Relaxed crystal structures

TiCrP (Pnma), no spin, relaxed in r2SCAN:
{"group": "Pnma", "cell": {"a": 6.232, "b": 3.33, "c": 7.381}, "sites": [["Ti", "4c", 0.0415, 0.25, 0.1681], ["Cr", "4c", 0.1338, 0.25, 0.5582], ["P", "4c", 0.2572, 0.25, 0.8604]]}

VSiP (P4/nmm), relaxed in LDA:
{"group": "P4/nmm", "origin": 1, "cell": {"a": 3.258, "c": 7.175}, "sites": [["Si", "2a", 0, 0, 0], ["V", "2c", 0, 0.5, 0.2633], ["P", "2c", 0, 0.5, 0.606]]}

ScCrP (Pnma), no spin, relaxed in r2SCAN:
{"group": "Pnma", "cell": {"a": 6.373, "b": 3.63, "c": 7.499}, "sites": [["Sc", "4c", 0.0472, 0.25, 0.1652], ["Cr", "4c", 0.1103, 0.25, 0.5407], ["P", "4c", 0.2536, 0.25, 0.8552]]}
